Relaxed structures: Fm-3m Na2Te(111) on R-3m Al4C3(0001)

3 cells of Na2Te(111) on 7 of Al4C3(0001), with [1-21] along [41-50]; the film is strained by −0.4% and −0.4% in the plane and +0.4% along its normal. The learned potential PET-MAD placed the film on the substrate, for up to three pairs of terminations. DFT then relaxed up to 6 Å on each side of the interface, with the rest of the substrate held and the rest of the film rigid, and the same atoms of each slab alone.

The interface (84 Al, 63 C, 30 Na and 15 Te atoms), relaxed in r2SCAN+rVV10:
192
Lattice="-1.6652 8.6527 0 -6.6608 -5.7685 0 0 0 57.6" pbc="T T F"
Al -6.663 -3.85 6.779
Al -4.997 -0.966 6.779
Al -1.667 -0.966 6.779
Al -6.662 1.918 6.779
Al -3.332 1.918 6.779
Al -4.997 4.802 6.779
Al -1.667 4.802 6.779
C -4.997 -2.89 7.016
C -6.663 -0.005 7.016
C -3.332 -0.005 7.016
C -4.997 2.879 7.016
C -1.667 2.879 7.016
C -3.332 5.763 7.016
C -1.667 8.647 7.016
Al -4.994 -2.888 8.958
Al -6.659 -0.004 8.958
Al -3.329 -0.004 8.958
Al -8.324 2.881 8.958
Al -4.994 2.881 8.958
Al -1.663 2.881 8.958
Al -3.329 5.765 8.958
C -6.661 -3.849 9.964
C -4.996 -0.965 9.964
C -1.665 -0.965 9.964
C -6.661 1.919 9.964
C -3.33 1.919 9.964
C -4.996 4.804 9.964
C -1.665 4.804 9.964
Al -6.66 -1.928 10.946
Al -3.329 -1.928 10.946
Al -4.994 0.957 10.946
Al -1.664 0.957 10.946
Al -6.66 3.841 10.946
Al -3.329 3.841 10.946
Al -1.664 6.725 10.946
C -6.661 -1.923 12.855
C -3.33 -1.923 12.855
C -4.996 0.961 12.855
C -1.665 0.961 12.855
C -6.661 3.846 12.855
C -3.33 3.846 12.855
C -1.665 6.73 12.855
Al -6.661 -3.846 13.192
Al -4.996 -0.961 13.192
Al -1.665 -0.961 13.192
Al -6.661 1.923 13.192
Al -3.33 1.923 13.192
Al -4.996 4.807 13.192
Al -1.665 4.807 13.192
Al -6.661 -1.923 15.011
Al -3.33 -1.923 15.011
Al -4.996 0.961 15.011
Al -1.665 0.961 15.011
Al -6.661 3.846 15.011
Al -3.33 3.846 15.011
Al -1.665 6.73 15.011
C -6.661 -3.846 15.348
C -4.996 -0.961 15.348
C -1.665 -0.961 15.348
C -6.661 1.923 15.348
C -3.33 1.923 15.348
C -4.996 4.807 15.348
C -1.665 4.807 15.348
Al -6.661 -3.846 17.26
Al -4.996 -0.961 17.26
Al -1.665 -0.961 17.26
Al -6.661 1.923 17.26
Al -3.33 1.923 17.26
Al -4.996 4.807 17.26
Al -1.665 4.807 17.26
C -6.661 -1.923 18.251
C -3.33 -1.923 18.251
C -4.996 0.961 18.251
C -1.665 0.961 18.251
C -6.661 3.846 18.251
C -3.33 3.846 18.251
C -1.665 6.73 18.251
Al -4.996 -2.884 19.242
Al -6.661 0 19.242
Al -3.33 0 19.242
Al 0 0 19.242
Al -4.996 2.884 19.242
Al -1.665 2.884 19.242
Al -3.33 5.768 19.242
C -4.996 -2.884 21.154
C -6.661 0 21.154
C -3.33 0 21.154
C 0 0 21.154
C -4.996 2.884 21.154
C -1.665 2.884 21.154
C -3.33 5.768 21.154
Al -6.661 -1.923 21.492
Al -3.33 -1.923 21.492
Al -4.996 0.961 21.492
Al -1.665 0.961 21.492
Al -6.661 3.846 21.492
Al -3.33 3.846 21.492
Al -1.665 6.73 21.492
Al -4.996 -2.884 23.31
Al -6.661 0 23.31
Al -3.33 0 23.31
Al 0 0 23.31
Al -4.996 2.884 23.31
Al -1.665 2.884 23.31
Al -3.33 5.768 23.31
C -6.661 -1.923 23.648
C -3.33 -1.923 23.648
C -4.996 0.961 23.648
C -1.665 0.961 23.648
C -6.661 3.846 23.648
C -3.33 3.846 23.648
C -1.665 6.73 23.648
Al -6.63 -1.899 25.559
Al -3.336 -1.927 25.56
Al -4.986 0.962 25.561
Al -1.686 0.97 25.562
Al -6.664 3.833 25.561
Al -3.32 3.817 25.556
Al -1.68 6.745 25.556
C -6.644 0.002 26.547
C -0.004 0 26.548
C -1.677 2.881 26.545
C -3.331 5.773 26.527
C -4.989 -2.874 26.551
C -3.334 0.01 26.575
C -4.99 2.868 26.555
Al -6.678 -3.827 27.494
Al -6.651 1.898 27.546
Al -4.968 4.785 27.51
Al -1.661 4.816 27.513
Al -1.696 -0.955 27.559
Al -4.963 -0.925 27.599
Al -3.345 1.907 27.629
C -6.663 -3.83 29.412
C -4.98 4.802 29.427
C -1.667 4.816 29.426
C -1.652 -0.96 29.497
C -6.678 1.904 29.484
Al -6.659 -5.737 29.594
Al -4.981 -2.917 29.583
C -4.976 -0.972 29.564
C -3.337 1.94 29.608
Al -6.669 -0.023 29.743
Al -1.64 2.913 29.693
Al -3.327 5.763 29.672
Al -5.045 2.902 29.773
Al -3.296 -0.007 29.966
Na -3.321 2.679 32.334
Na -1.66 7.424 32.273
Na -5.064 -1.986 32.358
Te -2.8 -0.179 33.168
Te -6.111 3.667 33.203
Te -1.137 4.621 33.31
Na -5.577 0.813 34.331
Na -0.542 1.719 34.291
Na -3.923 5.578 34.309
Na -2.795 -0.178 36.362
Na -6.115 3.665 36.355
Na -1.123 4.621 36.401
Te -5.564 0.779 37.44
Te -0.568 1.741 37.44
Te -3.899 5.586 37.44
Na -5.009 -2.105 38.487
Na -3.344 2.702 38.487
Na -1.679 7.509 38.487
Na -5.564 0.779 40.581
Na -0.568 1.741 40.581
Na -3.899 5.586 40.581
Te -5.009 -2.105 41.629
Te -3.344 2.702 41.629
Te -1.679 7.509 41.629
Na -2.789 -0.182 42.676
Na -6.119 3.664 42.676
Na -1.123 4.625 42.676
Na -5.009 -2.105 44.77
Na -3.344 2.702 44.77
Na -1.679 7.509 44.77
Te -2.789 -0.182 45.818
Te -6.119 3.664 45.818
Te -1.123 4.625 45.818
Na -5.561 0.783 46.872
Na -0.565 1.744 46.872
Na -3.896 5.59 46.872
Na -2.796 -0.189 48.934
Na -6.126 3.657 48.934
Na -1.13 4.619 48.934
Te -5.568 0.775 50.039
Te -0.572 1.736 50.039
Te -3.903 5.582 50.039
Na -5.013 -2.107 50.922
Na -3.348 2.7 50.922
Na -1.683 7.507 50.922

The strained slab of Fm-3m Na2Te(111) alone (30 Na and 15 Te atoms), relaxed in r2SCAN+rVV10:
45
Lattice="-1.6652 8.6527 0 -6.6608 -5.7685 0 0 0 32" pbc="T T F"
Na -5 -2.103 6.719
Na -3.333 2.705 6.716
Na -1.668 7.51 6.72
Te -2.777 -0.181 7.587
Te -6.107 3.665 7.59
Te -1.114 4.627 7.59
Na -5.555 0.783 8.687
Na -0.559 1.743 8.684
Na -3.889 5.585 8.686
Na -2.779 -0.189 10.74
Na -6.11 3.661 10.749
Na -1.114 4.619 10.747
Te -5.554 0.777 11.802
Te -0.558 1.738 11.802
Te -3.889 5.584 11.802
Na -4.999 -2.107 12.849
Na -3.333 2.7 12.849
Na -1.668 7.507 12.849
Na -5.554 0.777 14.944
Na -0.558 1.738 14.944
Na -3.889 5.584 14.944
Te -4.999 -2.107 15.991
Te -3.333 2.7 15.991
Te -1.668 7.507 15.991
Na -2.779 -0.185 17.038
Na -6.109 3.661 17.038
Na -1.113 4.623 17.038
Na -4.999 -2.107 19.132
Na -3.333 2.7 19.132
Na -1.668 7.507 19.132
Te -2.779 -0.185 20.18
Te -6.109 3.661 20.18
Te -1.113 4.623 20.18
Na -5.551 0.78 21.234
Na -0.555 1.742 21.234
Na -3.885 5.587 21.234
Na -2.785 -0.191 23.296
Na -6.116 3.655 23.296
Na -1.12 4.616 23.296
Te -5.558 0.773 24.401
Te -0.562 1.734 24.401
Te -3.893 5.58 24.401
Na -5.003 -2.11 25.284
Na -3.338 2.697 25.284
Na -1.672 7.504 25.284
